Relaxed structures from a DFT study of these cases:
- a regular Sn-Al bond with added H near the interface of amorphous Al2O3 on SnO(001)
- a regular Sn-Al bond near the interface of amorphous Al2O3 on SnO(001)

They can include metastable forms and reference structures, such as a clean host or a free molecule. Learned potentials proposed many of the starting structures, and made any amorphous part.

A periodic cell (Al50HO123Sn48, charge -1), relaxed in HSE06+D3(BJ):
222
Lattice="10.7281 0 0 0 10.7281 0 0 0 28.4067" pbc="T T T"
Sn 4.645 4.585 1.744
Sn 10.047 4.69 1.723
Sn 7.176 7.314 1.733
Sn 9.744 10.075 1.746
Sn 7.219 1.908 1.752
Sn 1.877 2 1.785
Sn 1.838 7.426 1.879
Sn 4.343 9.96 1.9
O 0.401 0.717 2.846
O 8.7 3.31 2.787
O 3.283 6.009 2.792
O 8.658 5.997 2.829
O 5.747 0.531 2.866
O 5.975 5.897 2.936
O 5.708 8.575 2.892
O 8.4 8.678 2.936
O 0.348 8.77 2.897
O 6.017 3.21 2.987
O 3.341 3.316 2.975
O 0.645 3.398 2.988
O 0.62 6.093 2.981
O 3.063 0.639 3.053
O 8.426 0.647 3.058
O 3.026 8.66 3.177
Sn 7.354 4.606 4.02
Sn 9.841 7.364 4.048
Sn 4.567 1.941 4.109
Sn 9.902 2.02 4.054
Sn 1.976 4.686 4.076
Sn 4.53 7.239 4.095
Sn 7.095 9.98 4.083
Sn 1.667 10.08 4.136
Sn 1.919 1.918 6.58
Sn 7.283 1.865 6.571
Sn 4.687 4.564 6.58
Sn 10.057 4.602 6.566
Sn 7.194 7.24 6.591
Sn 1.83 7.278 6.588
Sn 4.423 9.908 6.59
Sn 9.781 9.946 6.589
O 5.822 0.511 7.618
O 0.458 0.586 7.612
O 8.751 3.221 7.645
O 3.299 5.918 7.606
O 8.656 5.908 7.627
O 3.382 3.23 7.705
O 0.36 8.627 7.704
O 5.728 8.555 7.706
O 3.134 0.547 7.775
O 8.502 0.544 7.819
O 6.067 3.198 7.761
O 0.695 3.272 7.764
O 0.624 5.946 7.802
O 5.982 5.879 7.806
O 3.049 8.588 7.809
O 8.412 8.586 7.781
Sn 9.972 1.905 8.845
Sn 4.611 1.866 8.852
Sn 7.386 4.544 8.851
Sn 2.014 4.592 8.871
Sn 4.507 7.218 8.881
Sn 9.871 7.246 8.889
Sn 7.102 9.92 8.875
Sn 1.734 9.957 8.862
Sn 1.914 1.745 11.274
Sn 4.843 4.569 11.339
Sn 4.433 9.922 11.286
Sn 7.436 1.794 11.36
Sn 10.126 4.466 11.541
Sn 9.792 9.875 11.544
Sn 7.329 7.042 11.576
Sn 1.755 7.055 11.801
O 5.79 0.547 12.182
O 0.376 0.606 12.211
O 3.593 3.075 12.281
O 8.623 5.614 12.428
O 3.331 5.746 12.449
O 3.113 0.382 12.492
O 8.944 3.001 12.511
O 6.227 3.144 12.526
O 5.379 8.669 12.643
O 8.394 0.315 12.652
O 0.933 3.079 12.651
O 5.998 5.822 12.691
O 0.725 5.684 13.128
O 7.988 8.284 13.111
O 0.018 8.896 13.138
O 2.685 8.271 13.166
Sn 4.715 1.79 13.555
Sn 10.129 1.76 13.738
Sn 2.413 4.176 13.686
Sn 7.415 4.455 13.748
Sn 6.816 9.948 13.751
Sn 4.457 7.195 13.907
Sn 1.784 10.004 13.958
Sn 9.489 8.033 14.522
Al 0.14 5.903 14.77
H 8.781 9.378 15.32
O 10.538 4.349 15.567
O 1.5 6.203 15.933
O 3.102 8.726 16.365
O 0.263 8.608 16.556
Al 1.322 4.545 16.684
Al 1.76 7.733 16.833
O 8.565 5.919 16.861
Al 9.424 4.469 17
O 2.561 3.544 17.21
O 8.829 0.104 17.323
O 0.512 1.677 17.326
O 8.589 3.005 17.53
Al 3.806 9.761 17.543
Al 9.854 9.363 17.593
O 5.732 4.051 17.664
Al 2.133 2.005 17.843
O 3.307 0.679 17.864
Al 9.636 1.581 17.869
O 8.302 8.557 17.907
O 0.153 4.769 18.018
O 5.6 9.421 17.954
Al 7.295 10.224 18.148
Al 6.924 3.015 18.334
Al 8.264 6.833 18.273
O 4.318 6.702 18.47
O 1.642 7.115 18.556
O 6.658 1.266 18.674
Al 5.686 5.18 18.987
O 6.697 6.689 18.956
Al 5.468 7.93 18.963
O 3.005 9.305 19.069
O 10.641 9.471 19.206
Al 0.401 5.975 19.311
O 9.379 6.266 19.538
O 9.514 1.278 19.588
Al 3.163 6.168 19.642
O 2.154 1.928 19.691
Al 2.966 0.263 19.791
O 7.025 4.106 19.776
Al 1.491 8.606 19.85
O 7.61 10.127 19.937
O 1.803 5.039 20.143
Al 6.368 0.807 20.421
O 4.492 5.154 20.394
Al 9.463 10.108 20.418
O 4.509 0.602 20.616
O 0.487 7.313 20.722
O 5.598 8.438 20.688
Al 2.032 3.332 20.768
O 2.927 7.348 20.997
O 1.842 10.002 21.04
Al 9.919 2.054 21.052
Al 9.333 6.725 21.299
O 8.871 8.509 21.302
O 6.182 2.315 21.395
Al 7.18 3.91 21.53
Al 7.154 9.032 21.491
O 0.506 3.091 21.562
O 9.998 0.429 21.8
O 3.492 3.188 21.772
O 8.78 3.177 21.797
Al 4.559 1.816 21.916
O 7.801 5.829 21.869
Al 4.378 7.93 21.869
Al 1.421 6.448 22.006
O 6.793 10.706 22.065
Al 4.273 4.863 22.172
O 10.508 5.625 22.289
O 4.92 6.508 22.695
Al 2.023 9.487 22.691
Al 10.043 3.948 22.861
O 2.558 5.307 22.855
O 3.78 9.219 22.931
O 5.943 4.339 22.97
Al 6.661 6.376 23.094
O 6.83 8.264 23.058
O 1.423 7.858 23.18
Al 10.435 0.594 23.504
O 4.325 1.091 23.506
Al 7.319 0.63 23.569
O 1.291 10.62 23.794
O 10.423 2.316 23.881
O 7.231 2.284 24.087
O 8.878 10.7 24.08
O 9.067 4.425 24.294
Al 4.604 9.995 24.298
Al 5.8 3.368 24.621
O 3.929 3.685 24.606
Al 2.595 4.841 24.577
O 7.081 6.649 24.8
O 6.349 10.414 24.779
Al 1.394 7.456 24.882
Al 6.869 8.456 24.853
Al 3.671 1.845 25.036
O 1.019 4.312 25.161
O 5.076 8.431 25.225
Al 8.334 3.015 25.356
O 2.835 6.449 25.363
O 10.622 6.731 25.418
Al 0.426 2.559 25.511
O 2.029 1.841 25.638
O 3.537 10.626 25.575
Al 1.619 0.009 25.747
Al 10.036 5.04 25.65
O 5.229 2.053 25.832
O 6.923 4.043 25.842
O 1.381 8.919 25.763
O 10.626 0.588 25.917
Al 9.022 10.611 25.858
O 8.419 8.87 25.981
Al 7.008 5.725 26.294
Al 4.263 7.219 26.251
Al 6.248 0.755 26.372
O 7.952 1.181 26.389
O 9.793 3.332 26.394
Al 9.548 7.561 26.622
O 8.716 5.989 26.807
O 5.49 6.236 26.941
Al 3.82 10.002 27.321
O 3.366 8.247 27.395
Al 1.548 8.698 27.55
O 5.44 10.545 27.548
O 2.08 10.412 27.642
O 10.643 8.141 27.839

A periodic cell (Al50O123Sn48), relaxed in r2SCAN+rVV10:
221
Lattice="10.7281 0 0 0 10.7281 0 0 0 28.4067" pbc="T T T"
Sn 7.14 1.932 1.699
Sn 1.803 2.002 1.739
Sn 4.582 4.583 1.693
Sn 9.999 4.708 1.67
Sn 7.191 7.34 1.672
Sn 9.739 10.097 1.688
Sn 1.857 7.412 1.853
Sn 4.332 9.958 1.881
O 8.604 3.34 2.722
O 5.96 5.913 2.837
O 3.271 5.993 2.808
O 8.642 6.028 2.807
O 0.383 8.779 2.828
O 5.704 0.548 2.857
O 0.352 0.72 2.852
O 3.241 3.304 2.923
O 0.605 6.091 2.932
O 5.746 8.591 2.853
O 8.438 8.711 2.888
O 3.014 0.63 2.992
O 8.375 0.678 2.98
O 5.918 3.229 2.951
O 0.546 3.402 2.951
O 3.062 8.646 3.161
Sn 9.821 2.043 4.013
Sn 7.3 4.628 3.967
Sn 9.851 7.387 4.005
Sn 7.094 9.997 4.042
Sn 4.493 1.949 4.076
Sn 1.915 4.674 4.051
Sn 4.558 7.236 4.064
Sn 1.648 10.078 4.104
Sn 7.187 1.879 6.544
Sn 4.623 4.54 6.546
Sn 9.988 4.601 6.534
Sn 7.244 7.25 6.54
Sn 1.881 7.276 6.547
Sn 9.798 9.961 6.547
Sn 1.828 1.909 6.551
Sn 4.438 9.905 6.553
O 8.619 3.241 7.619
O 3.296 5.9 7.646
O 0.447 8.629 7.639
O 3.086 0.534 7.713
O 5.771 0.508 7.655
O 0.409 0.584 7.66
O 3.253 3.215 7.675
O 0.565 3.266 7.747
O 0.621 5.946 7.724
O 5.984 5.872 7.704
O 8.66 5.928 7.673
O 5.817 8.558 7.652
O 8.502 8.602 7.75
O 8.447 0.562 7.752
O 5.934 3.192 7.77
O 3.141 8.577 7.794
Sn 4.513 1.853 8.848
Sn 9.873 1.908 8.831
Sn 1.945 4.583 8.837
Sn 7.314 4.556 8.831
Sn 4.569 7.216 8.841
Sn 9.929 7.269 8.838
Sn 1.759 9.942 8.844
Sn 7.122 9.919 8.847
Sn 1.857 1.771 11.322
Sn 10.042 4.442 11.28
Sn 4.719 4.461 11.329
Sn 2.005 7.204 11.335
Sn 7.24 7.189 11.343
Sn 9.813 9.907 11.335
Sn 7.193 1.786 11.378
Sn 4.444 9.828 11.429
O 0.385 0.507 12.421
O 3.327 3.105 12.38
O 8.665 3.143 12.404
O 0.717 5.843 12.446
O 3.393 5.815 12.416
O 8.747 5.828 12.39
O 0.474 8.529 12.39
O 5.764 0.444 12.523
O 0.625 3.16 12.523
O 6.077 5.798 12.515
O 5.852 8.493 12.511
O 3.075 0.449 12.566
O 8.431 0.446 12.564
O 5.982 3.125 12.624
O 8.541 8.486 12.608
O 3.163 8.481 12.703
Sn 10 7.147 13.415
Sn 2.045 4.448 13.566
Sn 4.512 1.804 13.698
Sn 9.915 1.836 13.663
Sn 7.384 4.473 13.659
Sn 4.611 7.112 13.727
Sn 7.141 9.847 13.707
Sn 1.752 9.866 13.742
O 10.596 4.661 15.63
Al 10.544 6.647 15.972
O 1.684 6.306 16.203
O 3.263 8.824 16.351
Al 1.413 4.583 16.603
O 10.679 8.274 16.572
O 8.943 6.081 16.89
Al 9.547 4.424 17.037
O 2.655 3.608 17.195
Al 2.624 7.452 17.166
O 8.865 0.077 17.31
O 0.578 1.732 17.269
O 8.649 2.991 17.5
Al 3.866 9.914 17.53
Al 9.805 9.286 17.604
O 5.817 3.99 17.665
Al 9.716 1.548 17.84
Al 2.19 2.083 17.835
O 3.405 0.81 17.878
O 8.214 8.569 18.004
O 5.619 9.476 17.973
O 0.247 4.729 18.081
Al 7.313 10.244 18.174
Al 7.015 2.944 18.319
O 4.067 6.942 18.289
Al 8.272 6.856 18.321
O 6.684 1.244 18.676
O 6.598 6.605 18.743
O 1.656 7.129 18.683
Al 5.455 7.941 18.883
Al 5.824 5.02 19.047
O 2.949 9.39 19.004
O 10.631 9.465 19.195
Al 0.414 5.958 19.365
O 9.574 1.308 19.568
O 9.364 6.245 19.573
O 2.141 1.96 19.69
Al 3.153 6.213 19.665
Al 2.96 0.305 19.807
O 7.142 4.049 19.791
Al 1.474 8.636 19.858
O 7.646 10.167 19.974
O 1.842 5.056 20.205
O 4.557 5.259 20.305
Al 6.385 0.805 20.446
Al 9.484 10.107 20.439
O 4.518 0.61 20.628
O 5.64 8.389 20.629
Al 2.053 3.345 20.794
O 0.477 7.319 20.773
O 2.964 7.388 21.011
Al 9.97 2.06 21.056
O 1.847 10.017 21.053
O 8.883 8.505 21.313
O 6.212 2.323 21.398
Al 9.364 6.723 21.352
Al 7.169 9.032 21.504
O 0.559 3.076 21.624
Al 7.239 3.889 21.585
O 3.57 3.233 21.716
O 10.016 0.433 21.809
O 8.833 3.167 21.829
Al 4.586 1.824 21.942
O 7.813 5.823 21.869
Al 4.424 7.957 21.873
Al 1.438 6.454 22.048
O 6.77 10.696 22.095
Al 4.306 4.889 22.167
O 10.532 5.611 22.331
O 4.946 6.515 22.678
Al 2.048 9.499 22.713
Al 10.086 3.927 22.93
O 2.596 5.308 22.861
O 3.815 9.245 22.928
O 5.968 4.348 22.975
Al 6.68 6.361 23.12
O 6.829 8.255 23.063
O 1.451 7.866 23.21
Al 10.45 0.587 23.526
O 4.326 1.111 23.528
Al 7.334 0.62 23.597
O 1.316 10.63 23.819
O 10.425 2.302 23.928
O 7.238 2.285 24.09
O 8.896 10.681 24.101
O 9.063 4.421 24.324
Al 4.616 9.991 24.334
O 3.946 3.683 24.622
Al 2.609 4.838 24.593
Al 5.811 3.365 24.654
O 7.1 6.641 24.822
O 6.362 10.41 24.805
Al 1.398 7.461 24.918
Al 6.879 8.452 24.879
Al 3.682 1.844 25.079
O 1.017 4.309 25.143
O 5.081 8.412 25.225
Al 8.344 2.994 25.399
O 2.839 6.445 25.382
O 10.622 6.735 25.446
Al 0.437 2.553 25.562
O 3.554 10.626 25.613
O 2.044 1.847 25.688
Al 10.034 5.043 25.685
Al 1.637 0.009 25.801
O 1.381 8.923 25.801
O 5.246 2.047 25.865
O 6.934 4.034 25.873
Al 9.044 10.603 25.893
O 10.642 0.59 25.958
O 8.421 8.867 26.011
Al 7.018 5.717 26.328
Al 4.269 7.213 26.273
Al 6.272 0.756 26.409
O 7.976 1.2 26.387
O 9.806 3.338 26.434
Al 9.547 7.559 26.665
O 8.722 5.982 26.841
O 5.495 6.227 26.962
O 3.38 8.246 27.41
Al 3.841 10 27.38
Al 1.559 8.689 27.594
O 5.484 10.51 27.565
O 2.091 10.411 27.681
O 10.641 8.145 27.88

A periodic cell (Al50HO123Sn48, net moment 1 μB), relaxed in r2SCAN+rVV10:
222
Lattice="10.7281 0 0 0 10.7281 0 0 0 28.4067" pbc="T T T"
Sn 7.148 1.938 1.645
Sn 10.097 4.72 1.575
Sn 7.178 7.384 1.63
Sn 1.843 2.007 1.724
Sn 4.635 4.617 1.69
Sn 9.734 10.1 1.652
Sn 1.881 7.431 1.853
Sn 4.316 9.988 1.901
O 8.68 3.334 2.566
O 8.702 6.056 2.644
O 0.35 0.723 2.806
O 3.316 6.018 2.799
O 0.365 8.783 2.808
O 5.69 0.582 2.86
O 8.364 0.691 2.942
O 3.304 3.337 2.902
O 6.003 3.256 2.949
O 0.606 3.404 2.923
O 6.021 5.949 2.862
O 0.647 6.096 2.919
O 5.722 8.621 2.863
O 8.413 8.725 2.865
O 3.008 0.662 3.033
O 3.042 8.668 3.185
Sn 9.834 2.068 3.947
Sn 7.413 4.645 3.863
Sn 9.845 7.381 3.949
Sn 1.947 4.685 4.045
Sn 7.093 10.024 4.026
Sn 4.521 1.99 4.074
Sn 4.566 7.257 4.074
Sn 1.62 10.094 4.1
H 6.093 4.599 5.336
Sn 1.774 1.925 6.543
Sn 7.124 1.898 6.509
Sn 9.912 4.602 6.489
Sn 1.812 7.274 6.536
Sn 7.163 7.263 6.511
Sn 4.386 9.929 6.532
Sn 9.755 9.966 6.513
Sn 4.506 4.564 6.552
O 5.728 0.536 7.632
O 0.365 0.587 7.641
O 8.534 3.253 7.598
O 8.562 5.929 7.632
O 0.389 8.628 7.625
O 5.759 8.586 7.635
O 3.045 0.547 7.705
O 8.404 0.57 7.707
O 3.16 3.225 7.719
O 5.835 3.218 7.723
O 0.479 3.267 7.727
O 0.523 5.948 7.705
O 3.192 5.925 7.694
O 5.869 5.905 7.687
O 8.442 8.61 7.706
O 3.085 8.599 7.76
Sn 4.457 1.869 8.839
Sn 9.804 1.914 8.8
Sn 1.834 4.591 8.845
Sn 7.221 4.574 8.793
Sn 4.495 7.248 8.834
Sn 9.845 7.271 8.804
Sn 1.704 9.949 8.821
Sn 7.074 9.939 8.81
Sn 1.79 1.785 11.279
Sn 7.123 1.821 11.346
Sn 4.626 4.492 11.303
Sn 9.939 4.451 11.257
Sn 1.908 7.201 11.3
Sn 7.133 7.213 11.309
Sn 9.734 9.924 11.29
Sn 4.379 9.86 11.385
O 3.246 3.12 12.347
O 0.331 0.5 12.383
O 8.583 3.163 12.409
O 0.599 5.849 12.435
O 3.28 5.827 12.404
O 8.634 5.849 12.364
O 0.381 8.527 12.364
O 3.01 0.469 12.539
O 5.702 0.485 12.487
O 8.372 0.464 12.518
O 0.541 3.156 12.471
O 5.964 5.838 12.493
O 5.771 8.537 12.481
O 5.899 3.167 12.584
O 3.074 8.506 12.629
O 8.454 8.507 12.572
Sn 9.89 7.166 13.366
Sn 1.954 4.444 13.532
Sn 9.848 1.844 13.637
Sn 7.279 4.504 13.645
Sn 4.441 1.833 13.673
Sn 4.511 7.149 13.704
Sn 1.674 9.891 13.669
Sn 7.064 9.883 13.669
O 10.475 4.567 15.615
Al 10.399 6.529 15.885
O 1.507 6.26 16.055
O 3.084 8.804 16.409
Al 1.365 4.533 16.53
O 0.101 8.202 16.66
O 8.933 6.064 16.913
Al 1.881 7.72 16.949
O 2.591 3.493 17.04
Al 9.519 4.388 17.093
O 8.879 0.053 17.302
O 0.555 1.627 17.302
O 8.622 2.974 17.567
Al 9.864 9.299 17.631
Al 3.861 9.793 17.577
O 5.801 4.044 17.665
Al 2.181 2.01 17.81
O 3.384 0.71 17.887
Al 9.688 1.529 17.873
O 0.272 4.71 18.049
O 8.304 8.545 17.96
O 5.644 9.41 17.973
Al 7.325 10.219 18.175
Al 6.953 2.98 18.369
Al 8.349 6.852 18.38
O 4.355 6.693 18.484
O 1.715 7.108 18.647
O 6.695 1.237 18.692
O 6.748 6.642 18.916
Al 5.729 5.146 19.016
Al 5.522 7.909 18.973
O 3.044 9.32 19.096
O 10.698 9.438 19.206
Al 0.484 5.916 19.364
O 9.573 1.252 19.596
O 9.444 6.191 19.588
O 2.187 1.946 19.675
Al 3.222 6.162 19.689
Al 3.002 0.28 19.817
O 7.078 4.083 19.799
Al 1.567 8.58 19.927
O 7.667 10.121 19.963
O 1.879 5.015 20.185
O 4.559 5.152 20.432
Al 9.522 10.087 20.446
Al 6.415 0.785 20.463
O 4.55 0.586 20.651
O 5.665 8.402 20.703
Al 2.082 3.31 20.805
O 0.528 7.283 20.778
O 2.977 7.36 21.031
Al 9.967 2.039 21.071
O 1.874 10.003 21.085
O 8.925 8.478 21.306
O 6.229 2.303 21.42
Al 9.398 6.69 21.363
Al 7.21 9.009 21.533
O 0.559 3.063 21.601
Al 7.231 3.893 21.57
O 10.041 0.412 21.828
O 3.546 3.172 21.802
O 8.832 3.158 21.831
O 7.846 5.812 21.895
Al 4.439 7.926 21.91
Al 4.608 1.796 21.967
Al 1.465 6.437 22.08
O 6.842 10.685 22.104
Al 4.324 4.846 22.225
O 10.561 5.594 22.354
O 4.967 6.497 22.736
Al 2.076 9.49 22.745
Al 10.091 3.912 22.933
O 2.608 5.291 22.898
O 5.999 4.326 23.012
O 3.837 9.219 22.964
Al 6.711 6.346 23.147
O 6.891 8.24 23.098
O 1.469 7.856 23.232
Al 10.483 0.58 23.539
Al 7.371 0.608 23.618
O 4.371 1.078 23.558
O 1.344 10.621 23.848
O 10.472 2.298 23.935
O 7.274 2.267 24.126
O 8.935 10.677 24.13
O 9.096 4.403 24.35
Al 4.65 9.976 24.358
O 3.978 3.673 24.648
Al 2.635 4.824 24.631
Al 5.846 3.352 24.677
O 6.399 10.396 24.827
O 7.133 6.624 24.853
Al 1.424 7.448 24.941
Al 6.918 8.437 24.905
Al 3.716 1.83 25.097
O 1.052 4.297 25.201
O 5.119 8.401 25.254
Al 8.37 2.98 25.43
O 2.867 6.437 25.41
O 10.649 6.72 25.469
Al 0.468 2.539 25.582
O 3.583 10.608 25.637
O 2.078 1.834 25.706
Al 10.069 5.024 25.709
Al 1.665 0 25.82
O 1.404 8.911 25.822
O 5.276 2.033 25.89
O 6.964 4.019 25.906
Al 9.079 10.595 25.92
O 10.675 0.589 25.988
O 8.457 8.856 26.037
Al 4.301 7.202 26.295
Al 6.302 0.739 26.43
O 8.006 1.182 26.423
Al 7.046 5.703 26.355
O 9.833 3.318 26.459
Al 9.576 7.545 26.686
O 8.751 5.968 26.876
O 5.522 6.212 26.991
O 3.411 8.236 27.432
Al 3.868 9.99 27.397
Al 1.588 8.678 27.613
O 5.511 10.497 27.593
O 2.116 10.4 27.701
O 10.669 8.131 27.905

A periodic cell (Al50HO123Sn48, charge +1), relaxed in r2SCAN+rVV10:
222
Lattice="10.7281 0 0 0 10.7281 0 0 0 28.4067" pbc="T T T"
Sn 7.106 1.876 1.614
Sn 1.819 2.014 1.636
Sn 4.614 4.591 1.627
Sn 10.036 4.727 1.566
Sn 7.169 7.301 1.605
Sn 9.712 10.056 1.58
Sn 1.871 7.433 1.825
Sn 4.309 9.943 1.853
O 8.626 3.304 2.543
O 0.323 0.739 2.723
O 8.672 5.994 2.736
O 3.259 3.329 2.841
O 5.986 5.878 2.837
O 3.303 6.011 2.755
O 5.725 8.549 2.805
O 8.413 8.676 2.807
O 0.353 8.802 2.778
O 5.668 0.508 2.87
O 8.342 0.648 2.931
O 2.976 0.662 2.947
O 5.936 3.188 2.895
O 0.566 3.42 2.886
O 0.634 6.117 2.919
O 3.033 8.667 3.18
Sn 9.815 2.041 3.836
Sn 7.348 4.571 3.881
Sn 9.836 7.384 3.932
Sn 4.47 1.96 4.013
Sn 1.943 4.681 3.98
Sn 4.559 7.223 4.029
Sn 7.082 9.95 3.982
Sn 1.602 10.114 4.04
H 9.308 2.478 6.213
Sn 6.962 1.665 6.474
Sn 1.829 1.978 6.533
Sn 4.642 4.571 6.523
Sn 10.15 4.798 6.458
Sn 7.184 7.181 6.521
Sn 1.856 7.37 6.545
Sn 9.73 9.935 6.528
Sn 4.335 9.909 6.554
O 8.894 2.913 7.003
O 0.328 0.657 7.62
O 3.292 5.966 7.584
O 5.745 8.519 7.586
O 5.643 0.451 7.724
O 2.998 0.606 7.741
O 3.331 3.273 7.661
O 0.627 3.393 7.744
O 8.671 5.742 7.693
O 8.435 8.478 7.717
O 0.372 8.704 7.674
O 8.319 0.458 7.761
O 6.07 3.139 7.751
O 5.96 5.855 7.824
O 0.638 6.067 7.771
O 3.067 8.648 7.828
Sn 9.819 1.927 8.735
Sn 1.99 4.645 8.841
Sn 4.467 1.872 8.88
Sn 7.229 4.574 8.898
Sn 4.504 7.255 8.851
Sn 9.877 7.273 8.862
Sn 7.058 9.82 8.855
Sn 1.671 10.016 8.864
Sn 1.816 1.835 11.324
Sn 10.026 4.444 11.297
Sn 1.951 7.25 11.328
Sn 9.733 9.941 11.333
Sn 7.154 1.744 11.419
Sn 4.729 4.483 11.369
Sn 7.153 7.131 11.366
Sn 4.376 9.858 11.437
O 0.323 0.563 12.374
O 8.658 3.101 12.381
O 3.328 3.163 12.361
O 8.711 5.788 12.404
O 3.371 5.874 12.365
O 0.365 8.589 12.389
O 0.685 5.911 12.465
O 8.44 8.439 12.549
O 5.767 8.464 12.464
O 5.693 0.416 12.577
O 8.373 0.398 12.618
O 3 0.518 12.565
O 5.975 3.102 12.646
O 0.621 3.204 12.553
O 6.042 5.774 12.621
O 3.07 8.548 12.692
Sn 9.925 7.169 13.387
Sn 2.038 4.505 13.569
Sn 4.46 1.832 13.732
Sn 9.895 1.856 13.692
Sn 7.375 4.432 13.709
Sn 7.062 9.798 13.717
Sn 1.671 9.933 13.716
Sn 4.531 7.146 13.755
O 10.504 4.578 15.612
Al 10.419 6.542 15.907
O 1.525 6.273 16.066
O 3.087 8.823 16.38
Al 1.374 4.552 16.564
O 0.112 8.217 16.653
O 8.942 6.07 16.902
O 2.601 3.498 17.026
Al 1.897 7.739 16.957
Al 9.526 4.391 17.083
O 8.879 0.059 17.284
O 0.553 1.646 17.28
O 8.622 2.979 17.545
O 5.806 4.053 17.642
Al 9.862 9.305 17.626
Al 3.862 9.807 17.564
Al 2.18 2.017 17.8
O 3.387 0.724 17.867
Al 9.688 1.535 17.86
O 8.302 8.549 17.945
O 5.64 9.417 17.958
O 0.271 4.72 18.052
Al 7.322 10.227 18.164
Al 6.953 2.986 18.354
Al 8.344 6.857 18.37
O 4.339 6.71 18.466
O 1.707 7.118 18.645
O 6.693 1.244 18.676
O 6.739 6.646 18.893
Al 5.728 5.148 19.002
Al 5.517 7.915 18.959
O 3.024 9.333 19.071
O 10.691 9.447 19.199
Al 0.478 5.929 19.37
O 9.568 1.263 19.58
O 9.437 6.199 19.581
O 2.181 1.953 19.661
Al 3.219 6.173 19.681
Al 2.995 0.288 19.807
O 7.074 4.088 19.784
Al 1.561 8.59 19.922
O 7.662 10.129 19.951
O 1.876 5.024 20.179
Al 6.41 0.793 20.45
O 4.558 5.164 20.417
Al 9.514 10.093 20.438
O 4.545 0.594 20.636
O 5.66 8.408 20.689
Al 2.075 3.317 20.795
O 0.521 7.292 20.773
O 2.971 7.373 21.019
Al 9.959 2.05 21.055
O 1.872 10.014 21.075
O 8.916 8.486 21.299
O 6.224 2.311 21.408
Al 9.388 6.699 21.358
Al 7.202 9.016 21.523
O 0.552 3.07 21.59
Al 7.225 3.901 21.558
O 10.032 0.423 21.813
O 3.542 3.181 21.788
O 8.825 3.166 21.822
O 7.837 5.819 21.885
Al 4.434 7.934 21.899
Al 4.603 1.805 21.952
Al 1.458 6.445 22.073
O 6.835 10.693 22.092
Al 4.318 4.855 22.212
O 10.553 5.603 22.347
O 4.958 6.505 22.726
Al 2.07 9.5 22.735
Al 10.083 3.92 22.923
O 2.602 5.299 22.888
O 5.992 4.334 23.002
O 3.831 9.227 22.952
Al 6.702 6.352 23.138
O 6.88 8.249 23.089
O 1.463 7.866 23.223
Al 10.474 0.593 23.521
O 4.366 1.088 23.545
Al 7.366 0.62 23.605
O 1.332 10.631 23.837
O 10.465 2.308 23.928
O 7.268 2.276 24.121
O 8.929 10.69 24.12
O 9.09 4.414 24.343
Al 4.646 9.989 24.337
O 3.972 3.683 24.638
Al 2.628 4.833 24.619
Al 5.84 3.362 24.666
O 7.122 6.634 24.845
O 6.393 10.406 24.817
Al 1.421 7.457 24.929
Al 6.911 8.447 24.894
Al 3.708 1.845 25.08
O 1.047 4.307 25.196
O 5.112 8.416 25.252
Al 8.364 2.994 25.421
O 2.862 6.446 25.399
O 10.649 6.731 25.471
Al 0.461 2.55 25.574
O 3.57 10.613 25.614
O 2.071 1.843 25.694
Al 10.067 5.034 25.699
Al 1.652 0.014 25.796
O 1.388 8.924 25.811
O 5.265 2.041 25.881
O 6.955 4.029 25.901
Al 9.071 10.609 25.908
O 10.667 0.601 25.992
O 8.452 8.868 26.032
Al 7.04 5.714 26.346
Al 4.297 7.206 26.282
Al 6.293 0.747 26.416
O 7.996 1.19 26.424
O 9.827 3.331 26.455
Al 9.571 7.558 26.677
O 8.745 5.982 26.872
O 5.52 6.228 26.996
O 3.397 8.24 27.418
Al 3.86 9.992 27.35
Al 1.58 8.693 27.589
O 5.494 10.513 27.587
O 2.116 10.409 27.696
O 10.661 8.148 27.909
